Relaxed structures from a DFT study of these cases:
- bis(ethylcyclopentadienyl)ruthenium adsorbed on a full inhibitor layer of trichloro(propyl)silane (bound by Si(nPr)Cl3 + H* → SiC3H7Cl2* + HCl; 2.6 per nm²) on amorphous Si3N4 with 4.3 NH2 and 4.3 NH per nm²
- the reaction N-H* + Ru(EtCp)2 → N-Ru(EtCp)* + EtCpH (Ru(EtCp)2 = bis(ethylcyclopentadienyl)ruthenium) at a full inhibitor layer of trichloro(propyl)silane (bound by Si(nPr)Cl3 + H* → SiC3H7Cl2* + HCl; 2.6 per nm²) on amorphous Si3N4 with 4.3 NH2 and 4.3 NH per nm²
- the reaction N-[C3H7Cl2Si]* + Ru(EtCp)2 → N-Ru(EtCp)* + [C3H7Cl2Si]EtCp (Ru(EtCp)2 = bis(ethylcyclopentadienyl)ruthenium) at a full inhibitor layer of trichloro(propyl)silane (bound by Si(nPr)Cl3 + H* → SiC3H7Cl2* + HCl; 2.6 per nm²) on amorphous Si3N4 with 4.3 NH2 and 4.3 NH per nm²
- bis(ethylcyclopentadienyl)ruthenium adsorbed on a full inhibitor layer of trichloro(propyl)silane (bound by Si(nPr)Cl3 + H* → SiC3H7Cl2* + HCl; 2.6 per nm²), less one molecule per cell, on amorphous Si3N4 with 4.3 NH2 and 4.3 NH per nm²
- the reaction N-H* + Ru(EtCp)2 → N-Ru(EtCp)* + EtCpH (Ru(EtCp)2 = bis(ethylcyclopentadienyl)ruthenium) at a full inhibitor layer of trichloro(propyl)silane (bound by Si(nPr)Cl3 + H* → SiC3H7Cl2* + HCl; 2.6 per nm²), less one molecule per cell, on amorphous Si3N4 with 4.3 NH2 and 4.3 NH per nm²
- the reaction N-[C3H7Cl2Si]* + Ru(EtCp)2 → N-Ru(EtCp)* + [C3H7Cl2Si]EtCp (Ru(EtCp)2 = bis(ethylcyclopentadienyl)ruthenium) at a full inhibitor layer of trichloro(propyl)silane (bound by Si(nPr)Cl3 + H* → SiC3H7Cl2* + HCl; 2.6 per nm²), less one molecule per cell, on amorphous Si3N4 with 4.3 NH2 and 4.3 NH per nm²

They can include metastable forms and reference structures, such as a clean host or a free molecule. Learned potentials proposed many of the starting structures, and made any amorphous part.

A slab (C20Cl4H58N46RuSi33), relaxed in r2SCAN+rVV10 with the first 39 atoms held:
162
Lattice="10.7284 0 0 0.5929 10.8538 0 0 0 30" pbc="T T F"
H 2.188 4.547 6
H 5.754 2.33 6.18
H 10.494 4.261 6.169
H 3.997 7.335 6.398
H 6.981 8.052 6.418
H 3.483 2.948 6.589
H 6.258 10.457 6.727
H 5.228 4.859 6.786
Si 1.007 4.577 6.898
H 1.956 8.568 7.009
H 10.335 1.802 7.178
N 3.734 6.919 7.282
Si 5.192 1.868 7.478
N 3.711 2.662 7.536
N 8.811 6.255 7.483
H 2.967 10.382 7.474
N 5.474 0.144 7.553
H 8.732 0.884 7.606
H 11.187 8.916 7.608
N 0.959 6.191 7.706
Si 7.428 7.49 7.714
N 8.138 0.096 7.828
Si 4.791 5.75 7.882
Si 2.231 7.385 7.867
N 10.335 8.554 8.019
N 1.193 3.546 8.275
Si 10.277 6.88 8.401
N 3.258 10.443 8.433
Si 10.619 2.415 8.501
N 6.178 6.616 8.522
Si 6.697 0.455 8.707
N 6.376 2.136 8.839
Si 2.889 3.427 8.774
Si 9.291 9.658 8.783
Si 8.696 4.95 8.914
N 7.897 8.588 8.904
N 9.094 3.269 8.985
N 3.942 4.813 9.137
N 2.371 7.853 9.543
Si 2.265 0.795 9.618
N 0.543 1.142 9.561
Si 3.486 9.26 9.63
Si 7.495 3.032 9.834
N 9.798 5.962 9.787
N 7.272 4.741 9.888
N 3.078 2.264 10
N 4.978 8.624 10.003
Si 6.637 8.915 10.041
Si 6.426 6.202 10.22
N 7.099 10.532 10.339
N 9.642 10.528 10.31
Si 3.92 5.094 10.825
N 3.425 10.558 10.812
Si 10.524 0.271 10.888
Si 1.966 7.058 11.091
N 7.035 7.593 11.107
N 5.01 6.283 11.248
N 2.291 5.339 11.259
Si 10.028 5.74 11.449
N 7.779 2.464 11.455
Si 8.42 10.341 11.504
Si 3.643 2.449 11.628
N 4.63 3.794 11.627
Si 4.702 7.942 11.622
N 0.97 9.671 11.572
N 11.11 7.053 11.743
N 10.525 4.111 11.825
N 3.026 7.987 12.139
N 4.734 1.269 12.231
N 10.471 1.345 12.271
Si 9.435 2.772 12.275
Si 4.375 10.703 12.273
Si 1.462 4.267 12.399
Si 10.628 8.574 12.365
N 8.964 8.869 12.356
Si 6.442 1.762 12.521
H 5.006 4.05 12.534
N 8.706 6.019 12.5
N 2.213 2.693 12.587
Si 7.917 7.518 12.56
N 5.248 9.273 12.598
Si 2.143 9.366 12.807
N 7.37 0.381 12.884
Si 1.255 1.399 13.237
H 8.657 5.398 13.299
N 2.92 10.823 13.315
H 5.777 9.121 13.453
H 7.886 10.694 13.733
N 6.269 2.837 13.872
N 9.026 3.208 13.909
N 1.598 5.015 13.936
N 0.854 8.764 13.854
H 7.1 3.435 13.954
H 1.312 5.98 14.034
N 7.075 7.693 14.051
H 9.83 3.609 14.38
H 6.458 6.961 14.379
H 8.696 2.449 14.495
N 0.786 1.818 14.844
H 1.339 4.481 14.754
H 7.616 8.03 14.839
H 3.371 3.32 15.051
H 10.674 1.374 15.194
Si 5.59 2.469 15.384
Cl 5.101 0.463 15.501
H 1.521 1.691 15.53
Si 11.154 8.819 15.465
H 4.392 4.516 15.796
Cl 9.558 10.141 15.772
C 4.108 3.457 15.852
Cl 10.324 7.004 16.063
H 2.419 10.014 16.129
H 4.196 6.865 16.208
H 2.453 8.318 16.563
C 1.827 9.218 16.6
Cl 7.061 2.746 16.828
C 5.036 7.25 16.77
H 1.484 3.831 16.865
H 6.424 5.484 16.905
C 6.217 6.521 17.127
C 3.514 3.144 17.226
H 4.449 9.37 17.18
H 3.234 2.085 17.269
C 5.175 8.58 17.278
H 2.572 5.074 17.498
C 2.308 4.015 17.559
H 10.545 0.558 17.679
C 7.076 7.409 17.848
H 7.546 10.486 17.788
C 6.437 8.69 17.946
H 1.534 0.779 18.03
H 4.289 3.277 17.987
C 1.497 9.562 18.061
C 0.647 0.193 18.286
H 8.047 7.164 18.253
H 0.633 8.979 18.4
H 4.657 0.325 18.516
H 1.939 3.816 18.568
C 7.02 9.921 18.567
H 2.339 9.247 18.684
Ru 5.209 7.178 18.94
H 7.397 4.72 19.237
C 5.998 10.834 19.234
H 0.407 0.399 19.331
H 7.783 9.62 19.292
H 2.41 6.551 19.513
H 5.893 0.866 19.648
H 4.206 4.553 19.744
H 6.359 3.515 19.988
C 3.379 6.619 19.985
H 5.477 10.311 20.038
C 4.334 5.561 20.108
C 7.147 4.244 20.187
H 8.022 3.697 20.543
C 3.936 7.783 20.6
H 3.462 8.75 20.677
C 5.488 6.063 20.794
C 5.231 7.44 21.095
C 6.701 5.287 21.204
H 7.516 5.992 21.395
H 5.913 8.104 21.607
H 6.492 4.795 22.162

A slab (C6Cl4H40N46Si33), relaxed in r2SCAN+rVV10 with the first 39 atoms held:
129
Lattice="10.7284 0 0 0.5929 10.8538 0 0 0 27.5" pbc="T T F"
H 2.188 4.547 6
H 5.754 2.33 6.18
H 10.494 4.261 6.169
H 3.997 7.335 6.398
H 6.981 8.052 6.417
H 3.483 2.948 6.589
H 6.258 10.457 6.727
H 5.228 4.859 6.786
Si 1.007 4.577 6.898
H 1.956 8.568 7.009
H 10.335 1.802 7.178
N 3.734 6.919 7.282
Si 5.192 1.868 7.478
N 3.711 2.662 7.536
N 8.811 6.255 7.483
H 2.967 10.382 7.474
N 5.474 0.144 7.553
H 8.732 0.884 7.605
H 11.187 8.916 7.608
N 0.959 6.191 7.706
Si 7.428 7.49 7.714
N 8.138 0.096 7.828
Si 4.791 5.75 7.882
Si 2.231 7.385 7.867
N 10.335 8.554 8.019
N 1.193 3.546 8.275
Si 10.277 6.88 8.401
N 3.258 10.443 8.433
Si 10.619 2.415 8.501
N 6.178 6.616 8.522
Si 6.697 0.455 8.707
N 6.376 2.136 8.839
Si 2.889 3.427 8.774
Si 9.291 9.658 8.783
Si 8.696 4.95 8.914
N 7.897 8.588 8.904
N 9.094 3.269 8.985
N 3.942 4.813 9.137
N 2.371 7.853 9.543
Si 2.267 0.795 9.619
N 0.545 1.142 9.558
Si 3.486 9.26 9.63
Si 7.496 3.029 9.84
N 9.794 5.968 9.783
N 7.275 4.742 9.894
N 3.082 2.264 10.001
N 4.979 8.623 10
Si 6.637 8.92 10.04
Si 6.426 6.203 10.219
N 7.1 10.533 10.342
N 9.643 10.531 10.311
Si 3.927 5.089 10.826
N 3.433 10.559 10.811
Si 10.53 0.27 10.888
Si 1.969 7.055 11.095
N 7.028 7.597 11.109
N 2.303 5.334 11.283
N 5.012 6.282 11.251
Si 10.024 5.744 11.438
N 7.782 2.457 11.46
Si 8.424 10.342 11.505
Si 3.654 2.452 11.628
N 4.652 3.789 11.613
Si 4.707 7.945 11.619
N 0.97 9.66 11.554
N 11.111 7.046 11.743
N 10.509 4.111 11.795
N 3.031 7.987 12.136
N 4.733 1.27 12.249
N 10.496 1.344 12.271
Si 9.444 2.755 12.276
Si 4.372 10.705 12.282
Si 1.425 4.251 12.379
Si 10.632 8.572 12.367
N 8.967 8.865 12.356
Si 6.447 1.757 12.54
H 5.057 4.036 12.51
N 8.717 6.027 12.506
N 2.227 2.717 12.586
Si 7.918 7.52 12.555
N 5.246 9.275 12.602
Si 2.142 9.367 12.792
N 7.373 0.372 12.891
Si 1.287 1.414 13.271
H 8.592 5.358 13.255
N 2.911 10.818 13.309
H 5.792 9.136 13.447
N 0.86 8.768 13.843
H 7.919 10.701 13.752
N 6.288 2.833 13.885
N 9.055 3.216 13.908
H 7.156 3.38 13.98
N 1.281 4.867 13.991
H 0.8 5.753 14.101
N 7.069 7.678 14.053
H 9.819 3.747 14.317
H 6.443 6.932 14.327
H 8.836 2.457 14.544
H 2.135 4.911 14.534
H 7.658 7.914 14.844
N 0.977 1.83 14.898
H 3.319 3.184 15.011
H 0.873 2.821 15.075
H 0.301 1.297 15.429
Si 5.586 2.524 15.406
Si 0.552 8.854 15.482
Cl 5.177 0.51 15.649
H 4.311 4.54 15.564
C 4.054 3.489 15.766
Cl 9.818 10.29 15.898
H 2.503 10.134 16.031
Cl 10.375 7.099 16.138
H 2.783 8.42 16.255
C 2.067 9.226 16.471
Cl 7.01 3.015 16.827
H 1.505 4.189 16.756
C 3.468 3.343 17.172
H 3.095 2.321 17.291
H 2.69 5.365 17.317
C 2.342 4.335 17.442
H 4.257 3.479 17.917
C 1.895 9.394 17.981
H 1.171 10.19 18.177
H 3.645 10.641 18.261
H 1.469 8.481 18.409
H 1.96 4.236 18.46
H 3.946 8.924 18.51
C 3.216 9.722 18.667
H 3.087 9.853 19.743

A slab (C20Cl4H58N46RuSi33), relaxed in r2SCAN+rVV10 with the first 39 atoms held:
162
Lattice="10.7284 0 0 0.5929 10.8538 0 0 0 30" pbc="T T F"
H 2.188 4.547 6
H 5.754 2.33 6.18
H 10.494 4.261 6.169
H 3.997 7.335 6.398
H 6.981 8.052 6.417
H 3.483 2.948 6.589
H 6.258 10.457 6.727
H 5.228 4.859 6.786
Si 1.007 4.577 6.898
H 1.956 8.568 7.009
H 10.335 1.802 7.178
N 3.734 6.919 7.282
Si 5.192 1.868 7.478
N 3.711 2.662 7.536
N 8.811 6.255 7.483
H 2.967 10.382 7.474
N 5.474 0.144 7.553
H 8.732 0.884 7.606
H 11.187 8.916 7.608
N 0.959 6.191 7.706
Si 7.428 7.49 7.714
N 8.138 0.096 7.828
Si 4.791 5.75 7.882
Si 2.231 7.385 7.867
N 10.335 8.554 8.019
N 1.193 3.546 8.275
Si 10.277 6.88 8.401
N 3.258 10.443 8.433
Si 10.619 2.415 8.501
N 6.178 6.616 8.522
Si 6.697 0.455 8.707
N 6.376 2.136 8.839
Si 2.889 3.427 8.774
Si 9.291 9.658 8.783
Si 8.696 4.95 8.914
N 7.897 8.588 8.904
N 9.094 3.269 8.985
N 3.942 4.813 9.137
N 2.371 7.853 9.543
N 0.555 1.147 9.544
Si 2.272 0.791 9.614
Si 3.497 9.252 9.626
Si 7.488 3.038 9.833
N 9.771 5.991 9.799
N 7.279 4.752 9.898
N 3.083 2.26 9.994
N 5 8.635 9.99
Si 6.654 8.925 10.062
Si 6.436 6.217 10.238
N 7.107 10.543 10.341
N 9.642 10.553 10.289
Si 3.925 5.085 10.818
N 3.439 10.55 10.807
Si 10.526 0.284 10.858
Si 1.981 7.054 11.097
N 5.005 6.276 11.218
N 6.977 7.635 11.216
N 2.303 5.332 11.291
N 7.763 2.475 11.455
Si 9.98 5.784 11.467
N 0.983 9.673 11.497
Si 8.441 10.347 11.491
Si 3.65 2.456 11.615
N 4.657 3.784 11.6
Si 4.767 7.942 11.606
N 10.469 4.14 11.807
N 0.392 7.051 11.76
N 3.063 7.998 12.101
N 4.738 1.275 12.214
N 10.474 1.357 12.238
Si 9.415 2.771 12.269
Si 10.656 8.596 12.342
N 8.994 8.881 12.32
Si 4.387 10.714 12.27
Si 1.401 4.254 12.37
Si 6.442 1.754 12.511
H 5.081 4.022 12.489
N 2.216 2.723 12.564
N 8.683 6.073 12.57
N 5.247 9.284 12.618
Si 7.902 7.586 12.726
Si 2.186 9.399 12.707
N 7.39 0.387 12.867
Si 1.264 1.421 13.22
H 8.627 5.411 13.334
N 2.917 10.852 13.28
H 5.77 9.157 13.48
H 7.924 10.723 13.73
H 4.389 5.37 13.782
H 4.94 7.026 13.841
N 0.936 8.824 13.789
N 6.232 2.773 13.901
N 9.009 3.203 13.91
H 7.086 3.326 14.045
N 1.25 4.814 14.001
H 0.793 5.709 14.129
H 9.78 3.716 14.328
N 7.324 7.903 14.347
H 8.796 2.422 14.522
C 4.691 6.17 14.47
H 7.813 8.78 14.535
H 2.099 4.822 14.554
N 0.878 1.828 14.835
H 0.843 2.827 15.009
H 6.642 5.13 15.019
H 2.657 6.925 15.104
H 3.151 2.426 15.248
Cl 5.166 0.223 15.327
H 0.084 1.369 15.261
Si 5.513 2.272 15.358
C 5.832 5.759 15.362
C 3.602 6.512 15.429
Si 0.663 8.988 15.409
H 3.796 3.998 15.715
Cl 9.814 10.338 15.677
C 3.88 2.925 15.896
Cl 10.73 7.126 16.054
H 2.333 10.563 16.158
Ru 6.761 7.465 16.358
H 2.847 8.917 16.488
C 1.991 9.597 16.553
C 5.378 5.797 16.692
C 3.981 6.291 16.703
Cl 6.941 2.549 16.855
H 7.614 10.237 16.921
H 1.476 2.06 17.193
H 8.911 5.048 17.345
C 3.559 2.61 17.363
H 1.733 3.791 17.368
C 7.356 9.313 17.401
H 5.788 5.186 17.486
H 3.842 1.576 17.589
H 2.116 6.629 17.645
H 9.296 8.257 17.581
H 5.132 9.485 17.619
C 2.084 2.808 17.699
C 8.237 8.268 17.751
C 6.033 8.912 17.774
C 3.17 6.6 17.928
H 4.186 3.234 18.006
C 1.495 9.742 18
H 0.662 10.451 18.021
H 3.41 7.624 18.232
H 1.086 8.786 18.349
C 9.153 5.272 18.387
H 10.054 5.885 18.399
C 7.49 7.217 18.396
C 6.145 7.676 18.464
H 2.419 0.297 18.641
H 1.904 2.727 18.774
H 9.378 4.333 18.895
H 5.341 7.135 18.925
H 2.859 4.727 18.989
C 2.567 10.213 18.975
C 3.34 5.688 19.142
C 7.991 5.979 19.071
H 3.372 9.484 19.078
H 7.151 5.284 19.179
H 4.387 5.488 19.381
H 2.887 6.149 20.022
H 2.146 10.377 19.969
H 8.281 6.248 20.095

A slab (C13Cl4H48N46RuSi33), relaxed in r2SCAN+rVV10 with the first 39 atoms held:
145
Lattice="10.7284 0 0 0.5929 10.8538 0 0 0 30" pbc="T T F"
H 2.188 4.547 6
H 5.754 2.33 6.18
H 10.494 4.261 6.169
H 3.997 7.335 6.398
H 6.981 8.052 6.417
H 3.483 2.948 6.589
H 6.258 10.457 6.727
H 5.228 4.859 6.786
Si 1.007 4.577 6.898
H 1.956 8.568 7.009
H 10.335 1.802 7.178
N 3.734 6.919 7.282
Si 5.192 1.868 7.478
N 3.711 2.662 7.536
N 8.811 6.255 7.483
H 2.967 10.382 7.474
N 5.474 0.144 7.553
H 8.732 0.884 7.606
H 11.187 8.916 7.608
N 0.959 6.191 7.706
Si 7.428 7.49 7.714
N 8.138 0.096 7.828
Si 4.791 5.75 7.882
Si 2.231 7.385 7.867
N 10.335 8.554 8.019
N 1.193 3.546 8.275
Si 10.277 6.88 8.401
N 3.258 10.443 8.433
Si 10.619 2.415 8.501
N 6.178 6.616 8.522
Si 6.697 0.455 8.707
N 6.376 2.136 8.839
Si 2.889 3.427 8.774
Si 9.291 9.658 8.783
Si 8.696 4.95 8.914
N 7.897 8.588 8.904
N 9.094 3.269 8.985
N 3.942 4.813 9.137
N 2.371 7.853 9.543
Si 2.264 0.795 9.618
N 0.542 1.143 9.559
Si 3.483 9.261 9.633
Si 7.495 3.03 9.839
N 9.795 5.969 9.781
N 7.276 4.744 9.897
N 3.082 2.263 10
N 4.978 8.632 9.995
Si 6.635 8.923 10.034
Si 6.422 6.205 10.222
N 7.099 10.535 10.343
N 9.641 10.526 10.314
Si 3.926 5.083 10.823
N 3.422 10.561 10.816
Si 10.527 0.271 10.89
Si 1.983 7.056 11.095
N 6.984 7.616 11.134
N 5.004 6.277 11.24
N 2.305 5.332 11.281
Si 10.026 5.747 11.437
N 7.783 2.451 11.457
Si 8.422 10.324 11.508
Si 3.654 2.451 11.625
N 4.654 3.785 11.609
Si 4.745 7.944 11.618
N 0.967 9.661 11.553
N 0.393 7.045 11.737
N 10.509 4.109 11.785
N 3.048 7.994 12.131
N 4.73 1.268 12.25
N 10.493 1.344 12.276
Si 9.444 2.757 12.273
Si 10.621 8.566 12.345
N 8.955 8.843 12.349
Si 4.358 10.71 12.286
Si 1.424 4.249 12.369
Si 6.449 1.75 12.535
H 5.068 4.037 12.502
N 8.734 6.036 12.505
N 2.225 2.717 12.58
Si 7.882 7.499 12.601
N 5.227 9.283 12.632
Si 2.141 9.364 12.787
N 7.363 0.357 12.892
H 8.528 5.331 13.202
Si 1.285 1.419 13.272
N 2.898 10.818 13.318
H 5.925 9.269 13.365
N 0.851 8.762 13.833
H 7.932 10.697 13.763
N 6.292 2.841 13.867
N 9.051 3.225 13.9
H 5.999 7.381 13.937
H 7.15 3.405 13.952
N 1.279 4.878 13.981
H 0.818 5.779 14.055
N 6.998 7.51 14.061
H 9.795 3.786 14.304
H 8.84 2.473 14.546
H 2.142 4.926 14.509
N 0.997 1.855 14.899
H 0.831 2.841 15.055
H 3.275 3.169 15.096
H 4.278 4.605 15.323
Si 5.567 2.582 15.379
Si 11.144 8.782 15.433
H 0.375 1.291 15.461
Cl 5.068 0.593 15.623
C 4.065 3.603 15.723
Cl 9.864 7.116 15.741
Ru 7.375 7.548 16.029
Cl 9.9 10.365 15.962
H 2.446 7.847 16.33
H 4.891 8.873 16.343
H 2.447 9.6 16.381
H 4.949 6.171 16.566
C 1.836 8.716 16.613
Cl 7.011 2.977 16.819
H 1.535 4.244 16.804
C 5.625 8.29 16.878
C 5.657 6.865 16.994
H 2.622 5.61 17.053
C 3.602 3.675 17.18
C 2.397 4.589 17.378
H 3.354 2.665 17.522
C 6.759 8.804 17.614
H 7.037 9.844 17.698
H 4.427 4.02 17.812
C 6.796 6.513 17.809
H 7.094 5.509 18.062
C 1.511 8.662 18.106
C 7.448 7.711 18.224
H 0.897 7.78 18.309
H 2.105 4.638 18.429
H 9.658 6.012 18.44
H 0.903 9.531 18.376
H 9.358 8.53 18.64
H 3.365 7.736 18.751
H 3.394 9.495 18.792
C 2.763 8.62 18.972
C 8.658 7.824 19.097
C 9.349 6.494 19.369
H 8.686 5.808 19.899
H 10.237 6.638 19.988
H 2.508 8.6 20.033
H 8.359 8.277 20.05

A slab (C6Cl4H40N46Si33), relaxed in r2SCAN+rVV10 with the first 39 atoms held:
129
Lattice="10.7284 0 0 0.5929 10.8538 0 0 0 27.5" pbc="T T F"
H 2.188 4.547 6
H 5.754 2.33 6.18
H 10.494 4.261 6.169
H 3.997 7.335 6.398
H 6.981 8.052 6.417
H 3.483 2.948 6.589
H 6.258 10.457 6.727
H 5.228 4.859 6.786
Si 1.007 4.577 6.898
H 1.956 8.568 7.009
H 10.335 1.802 7.178
N 3.734 6.919 7.282
Si 5.192 1.868 7.478
N 3.711 2.662 7.536
N 8.811 6.255 7.483
H 2.967 10.382 7.474
N 5.474 0.144 7.553
H 8.732 0.884 7.605
H 11.187 8.916 7.608
N 0.959 6.191 7.706
Si 7.428 7.49 7.714
N 8.138 0.096 7.828
Si 4.791 5.75 7.882
Si 2.231 7.385 7.867
N 10.335 8.554 8.019
N 1.193 3.546 8.275
Si 10.277 6.88 8.401
N 3.258 10.443 8.433
Si 10.619 2.415 8.501
N 6.178 6.616 8.522
Si 6.697 0.455 8.707
N 6.376 2.136 8.839
Si 2.889 3.427 8.774
Si 9.291 9.658 8.783
Si 8.696 4.95 8.914
N 7.897 8.588 8.904
N 9.094 3.269 8.985
N 3.942 4.813 9.137
N 2.371 7.853 9.543
Si 2.254 0.796 9.613
N 0.533 1.148 9.575
Si 3.47 9.26 9.637
Si 7.491 3.035 9.843
N 9.794 5.971 9.787
N 7.274 4.75 9.896
N 3.087 2.257 9.988
N 4.971 8.642 9.992
Si 6.62 8.929 10.008
Si 6.408 6.204 10.221
N 7.097 10.532 10.341
N 9.643 10.519 10.306
Si 3.918 5.079 10.824
N 3.386 10.56 10.813
Si 10.515 0.268 10.904
Si 1.999 7.066 11.101
N 4.995 6.275 11.226
N 6.94 7.645 11.15
N 2.295 5.339 11.254
Si 10.051 5.748 11.448
N 7.76 2.469 11.472
Si 8.425 10.288 11.487
Si 3.637 2.438 11.62
N 4.63 3.782 11.642
Si 4.775 7.945 11.631
N 0.954 9.672 11.604
N 0.411 7.048 11.746
N 10.529 4.108 11.798
N 3.069 8.017 12.133
N 4.714 1.24 12.217
N 10.429 1.344 12.293
Si 9.423 2.799 12.28
N 8.968 8.823 12.327
Si 4.319 10.697 12.273
Si 1.464 4.26 12.389
Si 10.634 8.549 12.392
Si 6.419 1.733 12.514
N 2.196 2.675 12.549
N 8.74 6.037 12.503
H 4.931 4.064 12.571
Si 7.889 7.489 12.575
N 5.209 9.283 12.695
Si 2.137 9.354 12.826
N 7.238 0.259 12.858
H 6.171 9.565 12.859
Si 1.233 1.414 13.236
H 8.541 5.299 13.172
N 2.888 10.831 13.327
H 7.668 0.061 13.749
N 6.266 2.73 13.916
N 9.016 3.32 13.882
H 6.923 3.508 13.932
N 1.602 4.989 13.915
N 0.863 8.738 13.871
H 1.486 5.981 14.039
N 6.975 7.423 14.01
H 6.176 7.998 14.222
H 9.834 3.708 14.343
H 8.583 2.67 14.526
N 0.784 1.926 14.812
H 1.495 4.47 14.77
H 7.426 7.073 14.842
H 5.626 0.017 15.037
H 3.981 0.596 14.99
H 10.688 1.528 15.235
Si 5.579 2.374 15.435
H 1.533 1.966 15.492
Si 0.753 8.431 15.516
C 4.909 0.652 15.572
Cl 4.171 3.796 15.906
Cl 10.105 6.913 15.854
H 10.044 10.273 16.123
Cl 2.589 7.774 16.207
H 1.016 10.639 16.385
C 10.974 9.877 16.555
Cl 7.096 2.601 16.843
H 5.114 9.845 16.866
C 4.659 0.071 16.972
H 2.541 0.481 17.046
H 5.542 0.214 17.601
C 3.431 0.65 17.66
H 3.526 1.724 17.831
C 10.805 9.633 18.054
H 10.038 8.871 18.216
H 8.909 0.475 18.418
H 1.007 9.224 18.459
H 3.258 0.17 18.624
H 10.619 0.815 18.682
C 9.842 0.055 18.8
H 10.308 10.725 19.868

A slab (C10Cl2H42N46RuSi32), relaxed in r2SCAN+rVV10 with the first 39 atoms held:
133
Lattice="10.7284 0 0 0.5929 10.8538 0 0 0 30" pbc="T T F"
H 2.188 4.547 6
H 5.754 2.33 6.18
H 10.494 4.261 6.169
H 3.997 7.335 6.398
H 6.981 8.052 6.417
H 3.483 2.948 6.589
H 6.258 10.457 6.727
H 5.228 4.859 6.786
Si 1.007 4.577 6.898
H 1.956 8.568 7.009
H 10.335 1.802 7.178
N 3.734 6.919 7.282
Si 5.192 1.868 7.478
N 3.711 2.662 7.536
N 8.811 6.255 7.483
H 2.967 10.382 7.474
N 5.474 0.144 7.553
H 8.732 0.884 7.606
H 11.187 8.916 7.608
N 0.959 6.191 7.706
Si 7.428 7.49 7.714
N 8.138 0.096 7.828
Si 4.791 5.75 7.882
Si 2.231 7.385 7.867
N 10.335 8.554 8.019
N 1.193 3.546 8.275
Si 10.277 6.88 8.401
N 3.258 10.443 8.433
Si 10.619 2.415 8.501
N 6.178 6.616 8.522
Si 6.697 0.455 8.707
N 6.376 2.136 8.839
Si 2.889 3.427 8.774
Si 9.291 9.658 8.783
Si 8.696 4.95 8.914
N 7.897 8.588 8.904
N 9.094 3.269 8.985
N 3.942 4.813 9.137
N 2.371 7.853 9.543
Si 2.264 0.794 9.623
N 0.538 1.132 9.558
Si 3.484 9.264 9.635
Si 7.504 3.03 9.819
N 9.803 5.957 9.782
N 7.27 4.739 9.884
N 3.089 2.254 10.004
N 4.973 8.622 10.004
Si 6.632 8.916 10.036
Si 6.418 6.196 10.216
N 7.08 10.536 10.35
N 9.631 10.509 10.315
Si 3.912 5.089 10.825
N 3.439 10.567 10.823
Si 10.512 0.263 10.886
Si 1.956 7.059 11.089
N 7.025 7.591 11.095
N 5.006 6.277 11.25
N 2.281 5.342 11.252
N 7.826 2.446 11.414
Si 10.035 5.735 11.443
Si 8.409 10.345 11.512
N 4.609 3.779 11.603
Si 4.694 7.939 11.62
N 0.946 9.664 11.586
Si 3.619 2.446 11.655
N 11.099 7.056 11.742
N 10.535 4.112 11.817
N 3.018 7.986 12.137
N 10.456 1.344 12.253
Si 9.439 2.78 12.254
Si 4.343 10.696 12.323
N 4.688 1.292 12.431
Si 1.464 4.263 12.398
Si 10.602 8.567 12.384
N 8.931 8.863 12.388
Si 6.505 1.833 12.526
H 5.049 3.992 12.498
N 8.711 6.008 12.483
Si 7.899 7.488 12.542
N 2.178 2.676 12.576
N 5.24 9.27 12.609
Si 2.117 9.345 12.815
N 7.398 0.419 12.892
Si 1.223 1.386 13.229
H 8.598 5.328 13.228
N 2.876 10.804 13.325
H 5.772 9.108 13.458
H 7.781 10.706 13.704
N 6.16 2.93 13.767
N 9.003 3.242 13.872
N 1.654 4.981 13.934
N 0.835 8.748 13.865
N 6.985 7.572 14.012
H 6.893 3.523 14.131
H 1.434 5.956 14.066
H 6.295 6.84 14.147
H 8.525 2.541 14.427
H 9.825 3.542 14.387
N 0.663 1.787 14.807
Ru 4.856 1.903 14.814
H 1.448 4.439 14.76
H 7.566 7.609 14.841
H 10.472 1.431 15.023
Si 0.617 8.468 15.497
H 1.29 1.57 15.566
H 5.407 9.311 15.628
Cl 10.049 6.855 15.762
H 2.747 0.164 15.946
H 7.037 9.907 15.908
H 9.786 10.269 15.919
C 3.539 0.836 16.238
H 2.589 2.872 16.322
C 6.019 9.9 16.316
C 4.904 0.442 16.371
C 3.467 2.248 16.4
Cl 2.426 7.947 16.356
C 10.63 9.86 16.493
H 0.669 10.643 16.511
C 5.67 1.621 16.712
C 4.784 2.74 16.728
H 6.734 1.642 16.906
H 5.04 3.767 16.941
H 6.415 8.213 17.631
C 6.026 9.232 17.693
H 9.399 8.785 17.9
C 10.199 9.531 17.923
H 5.015 9.186 18.102
H 8.281 0.372 18.177
H 6.648 9.792 18.396
H 11.034 9.068 18.457
H 9.93 0.663 18.735
C 9.73 10.767 18.679
H 9.425 10.523 19.698

A molecule (C10Cl2H16Si), relaxed in r2SCAN+rVV10:
29
C10Cl2H16Si
Si 1.306 -1.265 0.699
C 1.957 0.895 -2.9
C 1.432 -0.21 -1.992
C 1.802 0.035 -0.525
H 3.045 0.971 -2.836
H 1.541 1.864 -2.615
H 1.694 0.71 -3.942
H 0.348 -0.284 -2.087
H 1.836 -1.176 -2.311
H 1.372 0.983 -0.178
H 2.888 0.144 -0.424
Cl 2.086 -3.091 0.146
Cl 2.19 -0.789 2.505
C -0.545 -1.474 0.995
C -1.198 -0.128 1.094
C -0.992 0.829 2.222
C -1.837 2.09 2.124
C -1.986 0.028 -0.002
C -1.945 -1.167 -0.814
C -1.129 -2.078 -0.237
H -0.626 -2.09 1.898
H -1.201 0.314 3.168
H 0.067 1.105 2.29
H -1.654 2.744 2.977
H -2.902 1.852 2.102
H -1.601 2.651 1.217
H -2.575 0.905 -0.232
H -2.487 -1.301 -1.741
H -0.887 -3.066 -0.599
